Relaxed structures from a DFT study of these cases:
- the reaction Mo(CO)6 → Mo(CO)5* + CO at a full inhibitor layer of bis(dimethylamino)dimethylsilane (bound by SiMe2(NMe2)2 + H* → SiC4H12N* + C2H7N; 2.1 per nm²), less one molecule per cell, on amorphous SiO2 with 4.1 OH per nm²
- Mo(CO)6 adsorbed on a full inhibitor layer of bis(dimethylamino)dimethylsilane (bound by SiMe2(NMe2)2 + H* → SiC4H12N* + C2H7N; 2.1 per nm²), less one molecule per cell, on amorphous SiO2 with 4.1 OH per nm²
- the reaction [C4H12NSi]* + Mo(CO)6 → [C4H12NSi]Mo(CO)5* + CO at a full inhibitor layer of bis(dimethylamino)dimethylsilane (bound by SiMe2(NMe2)2 + H* → SiC4H12N* + C2H7N; 2.1 per nm²), less one molecule per cell, on amorphous SiO2 with 4.1 OH per nm²
- the reaction Mo(CO)6 → Mo(CO)5* + CO at a full inhibitor layer of bis(dimethylamino)dimethylsilane (bound by SiMe2(NMe2)2 + H* → SiC4H12N* + C2H7N; 2.1 per nm²) on amorphous SiO2 with 4.1 OH per nm²
- Mo(CO)6 adsorbed on a full inhibitor layer of bis(dimethylamino)dimethylsilane (bound by SiMe2(NMe2)2 + H* → SiC4H12N* + C2H7N; 2.1 per nm²) on amorphous SiO2 with 4.1 OH per nm²
- the reaction [C4H12NSi]* + Mo(CO)6 → [C4H12NSi]Mo(CO)5* + CO at a full inhibitor layer of bis(dimethylamino)dimethylsilane (bound by SiMe2(NMe2)2 + H* → SiC4H12N* + C2H7N; 2.1 per nm²) on amorphous SiO2 with 4.1 OH per nm²

They can include metastable forms and reference structures, such as a clean host or a free molecule. Learned potentials proposed many of the starting structures, and made any amorphous part.

A slab (C13H34MoN2O65Si31), relaxed in r2SCAN+rVV10 with the first 34 atoms held:
146
Lattice="12.0481 0 0 -0.1842 12.0409 0 0 0 30" pbc="T T F"
H 6.495 8.504 6
H 1.397 2.37 6.221
H 5.891 4.253 6.189
H 11.44 11.547 6.235
O 0.269 11.591 6.618
O 0.771 2.226 6.933
O 8.161 3.645 7.092
H 10.633 4.226 7.212
Si 6.606 3.958 7.436
Si 6.571 8.685 7.449
Si 0.771 0.764 7.654
O 7.192 10.182 7.744
H 2.94 4.14 7.884
Si 9.444 3.98 8.027
O 5.941 2.668 8.148
O 7.549 7.546 8.092
O 5.076 8.57 8.086
O 2.237 0.405 8.21
O 6.488 5.182 8.481
O 9.145 0.083 8.704
O 11.695 0.874 8.784
O 9.067 5.368 8.81
O 3.884 10.753 8.875
O 9.703 2.679 8.951
Si 7.654 6.183 8.968
Si 7.948 10.878 9.001
Si 3.326 0.06 9.346
Si 10.2 1.178 9.301
Si 4.285 9.267 9.312
O 8.806 9.659 9.647
O 2.968 8.441 9.835
O 6.863 11.426 10.101
O 5.329 9.28 10.562
O 2.308 11.819 10.685
Si 3.019 4.294 9.331
O 3.005 5.889 9.478
O 4.472 1.164 9.66
Si 5.366 2.513 9.662
O 4.391 3.748 9.991
O 1.814 3.575 10.143
O 7.326 6.441 10.53
Si 2.846 7.025 10.583
O 6.562 2.621 10.765
O 10.349 1.088 10.899
Si 9.191 9.481 11.223
O 1.405 6.797 11.299
O 11.745 3.274 11.544
O 10.662 10.026 11.526
O 4.13 7.037 11.589
Si 1.317 3.308 11.664
O 9.014 7.965 11.734
Si 7.092 11.492 11.707
O 9.064 3.169 11.837
Si 10.489 2.335 11.92
Si 4.967 8.406 11.918
O 7.977 0.857 12.028
Si 7.603 2.42 11.988
Si 7.667 7.09 11.966
Si 2.004 0.277 12.143
O 8.145 10.345 12.105
O 1.958 1.913 12.219
O 0.324 11.795 12.379
O 6.412 7.98 12.498
O 1.736 4.573 12.623
O 5.849 11.368 12.729
Si 1.194 6.112 12.762
Si 11.398 10.607 12.848
O 3.994 9.267 12.868
O 7.947 5.994 13.103
O 2.76 11.62 13.263
O 10.761 1.823 13.406
O 11.746 6.066 13.395
O 0.2 9.344 13.397
O 7.051 2.785 13.459
H 9.277 3.861 13.61
O 1.95 7.184 13.739
O 10.327 11.265 13.895
Si 3.375 10.287 13.967
Si 1.144 8.47 14.39
H 8.004 10.446 14.395
Si 5.95 11.345 14.389
Si 10.298 0.739 14.527
O 9.245 4.213 14.511
Si 8.583 5.691 14.56
O 8.738 1.094 14.81
O 6.198 0.806 14.945
Si 7.345 1.937 14.851
O 9.75 6.762 14.928
H 6.045 8.265 14.875
O 2.284 9.501 14.879
O 7.167 10.394 14.87
O 4.568 10.731 14.944
Si 11.336 6.434 14.953
H 1.408 2.805 15.092
H 4.929 6.912 15.075
H 2.471 4.172 15.439
O 0.116 7.764 15.432
C 5.505 7.67 15.612
O 7.478 5.697 15.744
O 11.207 0.837 15.83
C 1.828 3.415 15.896
O 11.657 5.22 15.942
H 7.351 3.827 16.023
O 7.158 2.886 16.133
H 4.818 8.339 16.125
H 11.261 1.711 16.336
H 2.467 2.768 16.502
Si 6.754 6.873 16.709
H 8.312 8.766 16.741
Si 0.483 4.207 16.894
H 5.228 4.345 16.897
H 9.66 4.019 17.036
H 4.105 5.729 16.971
N 11.426 2.957 17.443
H 9.068 7.317 17.4
C 8.145 7.9 17.386
C 4.833 5.145 17.532
O 2.343 8.343 17.683
C 10.071 3.377 17.812
H 9.423 2.5 17.9
H 1.788 5.964 18.017
N 5.917 6.029 18.032
O 5.985 10.426 18.071
H 0.959 1.782 18.213
H 7.206 4.34 18.27
C 1.128 5.162 18.345
C 3.276 8.052 18.287
H 4.322 4.686 18.38
H 7.959 8.271 18.392
C 11.998 2.093 18.488
C 5.656 9.428 18.53
H 11.391 1.19 18.588
H 10.054 3.913 18.771
C 6.85 5.204 18.84
H 0.315 5.623 18.911
H 1.69 4.523 19.029
H 7.703 5.803 19.156
H -0.012 2.596 19.462
Mo 4.916 7.765 19.454
H 6.338 4.838 19.731
C 3.996 6.266 20.502
C 6.531 7.73 20.712
C 4.077 9.019 20.714
O 3.432 5.494 21.135
O 7.404 7.79 21.451
O 3.581 9.748 21.456
